Relaxed structures: I4/m Ta4N5(100) on Fm-3m SrS(100)

3 cells of Ta4N5(100) on 5 of SrS(100), with [001] along [011]; the film is strained by +3.7% and −0.1% in the plane and −1.0% along its normal. The learned potential PET-MAD placed the film on the substrate, for up to three pairs of terminations. DFT then relaxed up to 6 Å on each side of the interface, with the rest of the substrate held and the rest of the film rigid, and the same atoms of each slab alone.

The interface (60 N, 30 S, 30 Sr and 48 Ta atoms), relaxed in r2SCAN+rVV10:
168
Lattice="4.2603 0 0 0 21.3013 0 0 0 43.2" pbc="T T F"
S 0.004 0.003 6.517
S 0.004 4.264 6.517
S 0.004 8.524 6.517
S 0.004 12.784 6.517
S 0.004 17.044 6.517
Sr 2.134 2.133 6.563
Sr 2.134 6.393 6.563
Sr 2.134 10.653 6.563
Sr 2.134 14.913 6.563
Sr 2.134 19.174 6.563
Sr 0.005 0.004 9.505
S 2.133 2.134 9.52
Sr 0.005 4.264 9.505
S 2.133 6.395 9.52
Sr 0.005 8.524 9.505
S 2.133 10.655 9.52
Sr 0.005 12.785 9.505
S 2.133 14.915 9.52
Sr 0.005 17.045 9.505
S 2.133 19.175 9.52
S 0 0 12.527
Sr 2.13 2.13 12.527
S 0 4.26 12.527
Sr 2.13 6.39 12.527
S 0 8.521 12.527
Sr 2.13 10.651 12.527
S 0 12.781 12.527
Sr 2.13 14.911 12.527
S 0 17.041 12.527
Sr 2.13 19.171 12.527
Sr 0 0 15.539
S 2.13 2.13 15.539
Sr 0 4.26 15.539
S 2.13 6.39 15.539
Sr 0 8.521 15.539
S 2.13 10.651 15.539
Sr 0 12.781 15.539
S 2.13 14.911 15.539
Sr 0 17.041 15.539
S 2.13 19.171 15.539
Sr 2.13 2.123 18.489
S 0 4.21 18.46
S 0 12.731 18.478
Sr 2.13 14.942 18.543
S 0 17.053 18.547
S 0 0.059 18.643
Sr 2.13 6.423 18.56
S 0 8.508 18.641
Sr 2.13 10.629 18.556
Sr 2.13 19.104 18.563
Sr 0 4.224 21.352
Sr 0 12.789 21.384
S 2.131 14.84 21.438
S 2.131 19.171 21.444
S 2.131 6.235 21.526
S 2.13 10.653 21.629
Sr 0.001 21.265 21.605
Sr 0 16.937 21.846
Sr 0 8.548 21.851
S 2.13 2.308 22.199
N 0 4.531 23.829
N 0 18.73 23.834
N 0 11.681 23.86
Ta 2.13 4.599 23.984
Ta 2.13 11.664 24.039
Ta 2.13 18.816 24.006
N 2.13 20.825 24.328
N 2.13 13.603 24.422
N 2.13 6.519 24.558
N 0 8.574 24.638
Ta 0 6.428 24.853
Ta 0 13.637 24.867
Ta 4.26 20.699 24.873
N 0 1.607 25.123
N 0 15.839 25.075
Ta 2.13 1.349 25.241
Ta 2.13 15.572 25.188
Ta 2.13 8.448 25.294
Ta 0 10.488 25.726
N 2.13 3.49 25.793
N 2.13 10.617 25.806
N 2.13 17.732 25.829
Ta 0 17.983 25.845
Ta 4.26 3.752 25.87
N 0 12.757 26.589
N 0 5.752 26.651
N 0 19.931 26.657
N 2.13 0.941 27.236
Ta 0 14.89 27.201
N 2.13 15.193 27.239
Ta 4.259 0.756 27.272
Ta 0 7.938 27.281
N 2.13 7.975 27.254
N 0 2.805 27.884
N 0 10.024 27.879
N 0 17.056 27.855
Ta 2.13 10.07 28.043
Ta 2.13 2.996 28.054
Ta 2.13 17.183 28.067
Ta 4.259 4.93 28.506
Ta 4.26 12.122 28.475
Ta 4.26 19.179 28.534
N 2.13 12.218 28.631
N 2.13 5.138 28.677
N 2.13 19.328 28.656
Ta 2.131 0.208 29.261
N 0 7.057 29.311
Ta 2.131 7.308 29.261
N 0 14.157 29.311
Ta 2.131 14.408 29.261
N 0 21.258 29.311
N 2.129 2.173 29.951
N 2.129 9.274 29.951
N 2.129 16.374 29.951
Ta 2.13 4.144 30.633
N 4.259 4.409 30.593
Ta 2.13 11.245 30.633
N 4.259 11.51 30.593
Ta 2.13 18.345 30.633
N 4.259 18.61 30.593
N 2.129 6.388 31.252
N 2.129 13.489 31.252
N 2.129 20.589 31.252
Ta 4.256 6.499 31.412
Ta 4.256 13.6 31.412
Ta 4.256 20.7 31.412
Ta 2.133 1.411 31.904
N 0.002 1.528 31.937
Ta 2.133 8.511 31.904
N 0.002 8.629 31.937
Ta 2.133 15.611 31.904
N 0.002 15.729 31.937
Ta 4.26 3.597 32.59
Ta 4.26 10.697 32.59
Ta 4.26 17.797 32.59
N 2.129 3.44 32.701
N 2.129 10.54 32.701
N 2.129 17.641 32.701
N 4.257 5.652 33.317
N 4.257 12.752 33.317
N 4.257 19.852 33.317
Ta 4.258 0.59 33.988
N 2.128 0.788 34.041
Ta 4.258 7.691 33.988
N 2.128 7.889 34.041
Ta 4.258 14.791 33.988
N 2.128 14.989 34.041
N 4.254 2.803 34.677
N 4.254 9.903 34.677
N 4.254 17.003 34.677
Ta 4.258 4.954 35.117
Ta 4.258 12.054 35.117
Ta 4.258 19.154 35.117
Ta 2.123 2.833 35.151
Ta 2.123 9.933 35.151
Ta 2.123 17.033 35.151
N 2.131 4.881 35.625
N 2.131 11.981 35.625
N 2.131 19.081 35.625
Ta 2.13 7.047 35.87
Ta 2.13 14.147 35.87
Ta 2.13 21.248 35.87
N 0.001 6.863 36.005
N 0.001 13.963 36.005
N 0.001 21.064 36.005
N 2.126 1.742 36.652
N 2.126 8.842 36.652
N 2.126 15.943 36.652

The strained slab of I4/m Ta4N5(100) alone (60 N and 48 Ta atoms), relaxed in r2SCAN+rVV10:
108
Lattice="4.2603 0 0 0 21.3013 0 0 0 25.92" pbc="T T F"
N 4.245 4.35 6.607
N 4.245 11.454 6.61
N 4.245 18.552 6.608
Ta 2.115 4.362 6.866
Ta 2.115 11.465 6.868
Ta 2.115 18.564 6.867
N 2.115 6.386 7.078
N 2.115 13.49 7.08
N 2.115 20.589 7.079
Ta 4.245 6.304 7.511
Ta 4.245 13.408 7.514
Ta 4.245 20.507 7.512
N 4.246 1.321 7.722
N 4.245 8.419 7.721
N 4.245 15.524 7.723
Ta 2.115 1.213 7.977
Ta 2.115 8.312 7.977
Ta 2.115 15.416 7.977
Ta 4.245 3.227 8.445
Ta 4.245 10.324 8.442
Ta 4.245 17.43 8.446
N 2.115 3.451 8.628
N 2.115 10.55 8.627
N 2.115 17.654 8.628
N 4.246 5.586 9.314
N 4.246 12.691 9.316
N 4.246 19.788 9.315
Ta 4.245 0.588 9.938
Ta 4.245 7.686 9.937
Ta 4.245 14.791 9.939
N 2.115 0.797 9.976
N 2.115 7.897 9.976
N 2.115 14.998 9.976
N 4.245 2.766 10.584
N 4.246 9.868 10.581
N 4.246 16.968 10.585
Ta 2.115 2.866 10.75
Ta 2.115 9.967 10.751
Ta 2.115 17.068 10.75
Ta 4.245 4.909 11.192
Ta 4.245 12.009 11.193
Ta 4.245 19.11 11.192
N 2.115 4.993 11.367
N 2.115 12.093 11.367
N 2.115 19.194 11.368
Ta 2.116 0.085 11.98
N 4.246 6.934 12.03
Ta 2.116 7.185 11.98
N 4.246 14.035 12.03
Ta 2.116 14.286 11.98
N 4.246 21.135 12.03
N 2.115 2.05 12.669
N 2.115 9.151 12.669
N 2.115 16.251 12.669
N 4.245 4.287 13.311
N 4.245 11.387 13.311
N 4.245 18.487 13.311
Ta 2.115 4.021 13.351
Ta 2.115 11.122 13.351
Ta 2.115 18.222 13.351
N 2.114 6.265 13.97
N 2.114 13.366 13.97
N 2.114 20.466 13.97
Ta 4.241 6.376 14.131
Ta 4.241 13.477 14.131
Ta 4.241 20.577 14.131
Ta 2.118 1.288 14.623
Ta 2.118 8.388 14.623
Ta 2.118 15.488 14.623
N 4.248 1.405 14.655
N 4.248 8.506 14.655
N 4.248 15.606 14.655
Ta 4.245 3.474 15.308
Ta 4.245 10.574 15.308
Ta 4.245 17.675 15.308
N 2.115 3.317 15.42
N 2.115 10.417 15.42
N 2.115 17.518 15.42
N 4.243 5.529 16.036
N 4.243 12.629 16.036
N 4.243 19.73 16.036
Ta 4.244 0.468 16.707
Ta 4.244 7.568 16.707
Ta 4.244 14.668 16.707
N 2.113 0.665 16.76
N 2.113 7.766 16.76
N 2.113 14.866 16.76
N 4.24 2.68 17.396
N 4.24 9.78 17.396
N 4.24 16.881 17.396
Ta 4.243 4.831 17.835
Ta 4.243 11.931 17.835
Ta 4.243 19.032 17.835
Ta 2.108 2.71 17.87
Ta 2.108 9.81 17.87
Ta 2.108 16.91 17.87
N 2.117 4.758 18.344
N 2.117 11.858 18.344
N 2.117 18.959 18.344
Ta 2.115 6.924 18.588
Ta 2.115 14.024 18.588
Ta 2.115 21.125 18.588
N 4.247 6.74 18.723
N 4.247 13.841 18.723
N 4.247 20.941 18.723
N 2.111 1.619 19.371
N 2.111 8.72 19.371
N 2.111 15.82 19.371

The interface (60 N, 30 S, 30 Sr and 48 Ta atoms), relaxed in r2SCAN+rVV10:
168
Lattice="4.2603 0 0 0 21.3013 0 0 0 43.2" pbc="T T F"
S 0.004 0.003 6.608
S 0.004 4.264 6.608
S 0.004 8.524 6.608
S 0.004 12.784 6.608
S 0.004 17.044 6.608
Sr 2.134 2.133 6.654
Sr 2.134 6.393 6.654
Sr 2.134 10.653 6.654
Sr 2.134 14.913 6.654
Sr 2.134 19.174 6.654
Sr 0.005 0.004 9.595
S 2.133 2.134 9.611
Sr 0.005 4.264 9.595
S 2.133 6.395 9.611
Sr 0.005 8.524 9.595
S 2.133 10.655 9.611
Sr 0.005 12.785 9.595
S 2.133 14.915 9.611
Sr 0.005 17.045 9.595
S 2.133 19.175 9.611
S 0 0 12.617
Sr 2.13 2.13 12.617
S 0 4.26 12.617
Sr 2.13 6.39 12.617
S 0 8.521 12.617
Sr 2.13 10.651 12.617
S 0 12.781 12.617
Sr 2.13 14.911 12.617
S 0 17.041 12.617
Sr 2.13 19.171 12.617
Sr 0 0 15.63
S 2.13 2.13 15.63
Sr 0 4.26 15.63
S 2.13 6.39 15.63
Sr 0 8.521 15.63
S 2.13 10.651 15.63
Sr 0 12.781 15.63
S 2.13 14.911 15.63
Sr 0 17.041 15.63
S 2.13 19.171 15.63
S 0 4.178 18.536
Sr 2.13 6.382 18.509
Sr 2.13 2.077 18.616
S 0 17.056 18.555
Sr 2.13 19.256 18.575
S 0 0.04 18.669
S 0 8.534 18.699
Sr 2.13 14.944 18.674
Sr 2.13 10.623 18.93
S 0 12.813 19.035
S 2.13 6.022 21.253
Sr 0 4.151 21.415
Sr 0 17.381 21.438
S 2.13 19.284 21.44
S 2.13 15.473 21.623
S 2.13 2.152 21.797
Sr 0 8.023 21.794
Sr 0 21.269 22.032
S 2.131 10.167 22.125
Sr 0 13.371 22.24
N 2.13 7.048 23.83
N 2.13 13.797 23.889
N 2.13 21.128 23.862
Ta 2.13 1.757 24.346
N 0 1.888 24.335
Ta 2.13 15.715 24.296
N 0 16.019 24.262
Ta 2.13 8.947 24.404
N 0 8.986 24.399
N 2.13 3.892 24.912
N 2.13 17.994 24.886
N 2.13 10.928 25.159
Ta 0 17.949 25.243
Ta 0 3.81 25.287
Ta 0 10.883 25.343
Ta 2.13 6.003 25.35
Ta 2.13 20.088 25.403
Ta 2.13 12.928 25.594
N 0 5.974 25.783
N 0 13.05 25.792
N 0 20.115 25.758
N 2.13 0.886 26.384
Ta 0 1.088 26.401
N 2.13 7.988 26.413
Ta 0 8.136 26.413
N 2.13 15.063 26.364
Ta 0 15.304 26.383
N 0 3.127 27.105
N 0 10.184 27.147
N 0 17.315 27.094
N 2.13 5.334 27.72
N 2.13 19.526 27.709
Ta 0 5.193 27.846
N 2.13 12.433 27.756
Ta 0 19.369 27.826
Ta 0 12.245 27.852
N 0 0.153 28.435
N 0 14.374 28.414
Ta 2.13 0.254 28.53
N 0 7.272 28.469
Ta 2.13 7.349 28.547
Ta 2.13 14.468 28.541
Ta 0.001 2.285 28.999
Ta 0.001 9.4 29.024
Ta 0.001 16.486 29.001
N 2.132 2.392 29.183
N 2.132 9.492 29.183
N 2.132 16.593 29.183
N 4.26 4.378 29.845
Ta 2.13 4.629 29.795
N 4.26 11.479 29.845
Ta 2.13 11.729 29.795
N 4.26 18.579 29.845
Ta 2.13 18.83 29.795
N 2.128 6.595 30.484
N 2.128 13.695 30.484
N 2.128 20.796 30.484
N 4.258 1.73 31.126
N 4.258 8.831 31.126
N 4.258 15.931 31.126
Ta 2.129 1.465 31.166
Ta 2.129 8.566 31.166
Ta 2.129 15.666 31.166
N 2.127 3.677 31.769
N 2.127 10.778 31.769
N 2.127 17.878 31.769
Ta 4.256 3.814 31.953
Ta 4.256 10.915 31.953
Ta 4.256 18.015 31.953
Ta 2.133 5.78 32.42
Ta 2.133 12.881 32.42
Ta 2.133 19.981 32.42
N 0.002 5.941 32.519
N 0.002 13.041 32.519
N 0.002 20.142 32.519
N 2.129 0.791 33.187
Ta 4.258 0.938 33.151
N 2.129 7.892 33.187
Ta 4.258 8.039 33.151
N 2.129 14.992 33.187
Ta 4.258 15.139 33.151
N 4.252 3.003 33.84
N 4.252 10.104 33.84
N 4.252 17.204 33.84
N 2.125 5.123 34.571
Ta 4.253 5.068 34.587
N 2.125 12.224 34.571
Ta 4.253 12.168 34.587
N 2.125 19.324 34.571
Ta 4.253 19.269 34.587
Ta 2.128 0.268 35.13
Ta 2.128 7.368 35.13
Ta 2.128 14.469 35.13
N 0.001 0.074 35.327
N 0.001 7.175 35.327
N 0.001 14.275 35.327
Ta 0 2.232 35.632
Ta 0 9.332 35.632
Ta 0 16.433 35.632
N 2.132 2.136 36.067
N 2.132 9.236 36.067
N 2.132 16.337 36.067
Ta 2.125 4.132 36.33
Ta 2.125 11.233 36.33
Ta 2.125 18.333 36.33
N 0 4.183 36.601
N 0 11.284 36.601
N 0 18.384 36.601

The strained slab of I4/m Ta4N5(100) alone (60 N and 48 Ta atoms), relaxed in r2SCAN+rVV10:
108
Lattice="4.2603 0 0 0 21.3013 0 0 0 25.92" pbc="T T F"
N 2.13 6.926 6.606
N 2.13 14.027 6.606
N 2.13 21.127 6.606
N 0 1.855 7.153
N 0 8.955 7.153
N 0 16.055 7.153
Ta 2.13 1.633 7.296
Ta 2.13 8.733 7.296
Ta 2.13 15.834 7.296
N 2.13 3.825 7.656
N 2.13 10.925 7.655
N 2.13 18.026 7.655
Ta 4.26 3.743 8.046
Ta 4.26 10.844 8.046
Ta 4.26 17.944 8.046
Ta 2.129 5.883 8.134
Ta 2.129 12.983 8.134
Ta 2.129 20.083 8.134
N 4.259 5.912 8.57
N 4.259 13.012 8.57
N 4.259 20.113 8.57
N 2.13 0.825 9.153
Ta 0 1.073 9.241
N 2.13 7.925 9.153
Ta 0 8.173 9.241
N 2.13 15.026 9.153
Ta 0 15.274 9.242
N 4.26 3.124 9.882
N 4.26 10.225 9.882
N 4.26 17.325 9.882
N 2.13 5.309 10.487
N 2.13 12.41 10.487
N 2.13 19.51 10.487
Ta 0 5.187 10.623
Ta 0 12.288 10.623
Ta 0 19.388 10.623
N 4.26 0.116 11.264
Ta 2.13 0.228 11.305
N 0 7.216 11.264
Ta 2.13 7.329 11.305
N 4.26 14.317 11.264
Ta 2.13 14.429 11.305
Ta 0 2.255 11.759
Ta 0 9.355 11.759
Ta 0 16.455 11.759
N 2.131 2.37 11.957
N 2.131 9.471 11.957
N 2.131 16.571 11.957
N 4.259 4.357 12.619
Ta 2.129 4.608 12.569
N 4.259 11.457 12.619
Ta 2.129 11.708 12.569
N 4.259 18.558 12.619
Ta 2.129 18.808 12.569
N 2.128 6.574 13.259
N 2.128 13.674 13.259
N 2.128 20.774 13.259
Ta 2.128 1.444 13.941
N 4.258 1.709 13.901
Ta 2.128 8.544 13.941
N 4.258 8.809 13.901
Ta 2.128 15.645 13.941
N 4.258 15.91 13.901
N 2.126 3.656 14.544
N 2.126 10.756 14.544
N 2.126 17.857 14.544
Ta 4.255 3.793 14.728
Ta 4.255 10.894 14.728
Ta 4.255 17.994 14.728
Ta 2.132 5.759 15.194
Ta 2.132 12.859 15.194
Ta 2.132 19.96 15.194
N 0.002 5.919 15.294
N 0.002 13.02 15.294
N 0.002 20.12 15.294
Ta 4.258 0.917 15.926
Ta 4.258 8.018 15.926
Ta 4.258 15.118 15.926
N 2.128 0.77 15.962
N 2.128 7.87 15.962
N 2.128 14.971 15.962
N 4.252 2.982 16.614
N 4.252 10.083 16.614
N 4.252 17.183 16.614
N 2.124 5.102 17.345
N 2.124 12.203 17.345
N 2.124 19.303 17.345
Ta 4.253 5.046 17.362
Ta 4.253 12.147 17.362
Ta 4.253 19.247 17.362
Ta 2.127 0.247 17.904
Ta 2.127 7.347 17.904
Ta 2.127 14.447 17.904
N 0.001 0.053 18.101
N 0.001 7.154 18.101
N 0.001 14.254 18.101
Ta 4.259 2.211 18.407
Ta 4.259 9.311 18.407
Ta 4.259 16.412 18.407
N 2.131 2.114 18.841
N 2.131 9.215 18.841
N 2.131 16.315 18.841
Ta 2.125 4.111 19.105
Ta 2.125 11.212 19.105
Ta 2.125 18.312 19.105
N 4.26 4.162 19.375
N 4.26 11.262 19.375
N 4.26 18.363 19.375
